Relaxed structures from a DFT study of Ruddlesden-Popper Sr4Ti3O10; (001) film at -3% biaxial strain

They can include metastable forms, forms that only their symmetry keeps from distorting, and reference structures, such as a clean host or a free molecule. Many lattices were held, and may come from another functional. Learned potentials proposed many of the starting structures, and made any amorphous part.

A crystal, started in the Ruddlesden–Popper n = 3 structure (Sr4Ti3O10), loosely relaxed in PBEsol while clamped as a (001) film:
{"group": "Aea2", "cell": {"a": 5.332, "b": 5.332, "c": 28.769}, "sites": [["O", "4a", 0, 0, 0.2923], ["O", "4a", 0, 0, 0.4318], ["O", "4a", 0, 0, 0.5704], ["O", "4a", 0, 0, 0.71], ["O", "8b", 0.2099, 0.2099, 0.0011], ["O", "8b", 0.2172, 0.2828, 0.3624], ["O", "8b", 0.2217, 0.2216, 0.1399], ["Sr", "4a", 0, 0, 0.0703], ["Sr", "4a", 0, 0, 0.2051], ["Sr", "4a", 0, 0, 0.7969], ["Sr", "4a", 0, 0, 0.932], ["Ti", "4a", 0, 0, 0.3614], ["Ti", "4a", 0, 0, 0.501], ["Ti", "4a", 0, 0, 0.6408]]}

A crystal, started in the Ruddlesden–Popper n = 3 structure (Sr4Ti3O10), relaxed in PBEsol while clamped as a (001) film:
{"group": "Cmce", "cell": {"a": 28.779, "b": 5.332, "c": 5.332}, "sites": [["O", "8d", 0.0693, 0, 0], ["O", "8d", 0.2087, 0, 0], ["O", "8f", 0, 0.2087, 0.7086], ["O", "16g", 0.1386, 0.2169, 0.2832], ["Sr", "8d", 0.0691, 0, 0.5], ["Sr", "8d", 0.2042, 0, 0.5], ["Ti", "4a", 0, 0, 0], ["Ti", "8d", 0.1396, 0, 0]]}

A crystal, started in the Ruddlesden–Popper n = 3 structure (Sr4Ti3O10), relaxed in r2SCAN+rVV10 while clamped as a (001) film:
{"group": "Cmce", "cell": {"a": 28.816, "b": 5.341, "c": 5.341}, "sites": [["O", "8d", 0.0693, 0, 0], ["O", "8d", 0.2087, 0, 0], ["O", "8f", 0, 0.2117, 0.7117], ["O", "16g", 0.1386, 0.2214, 0.2786], ["Sr", "8d", 0.0691, 0, 0.5], ["Sr", "8d", 0.2041, 0, 0.5], ["Ti", "4a", 0, 0, 0], ["Ti", "8d", 0.1395, 0, 0]]}

A crystal, started in the Ruddlesden–Popper n = 3 structure (Sr4Ti3O10), relaxed in LDA while clamped as a (001) film:
{"group": "Cmce", "cell": {"a": 28.542, "b": 5.28, "c": 5.28}, "sites": [["O", "8d", 0.0693, 0, 0], ["O", "8d", 0.2088, 0, 0], ["O", "8f", 0, 0.2062, 0.7062], ["O", "16g", 0.1386, 0.214, 0.286], ["Sr", "8d", 0.0691, 0, 0.5], ["Sr", "8d", 0.2044, 0, 0.5], ["Ti", "4a", 0, 0, 0], ["Ti", "8d", 0.1395, 0, 0]]}
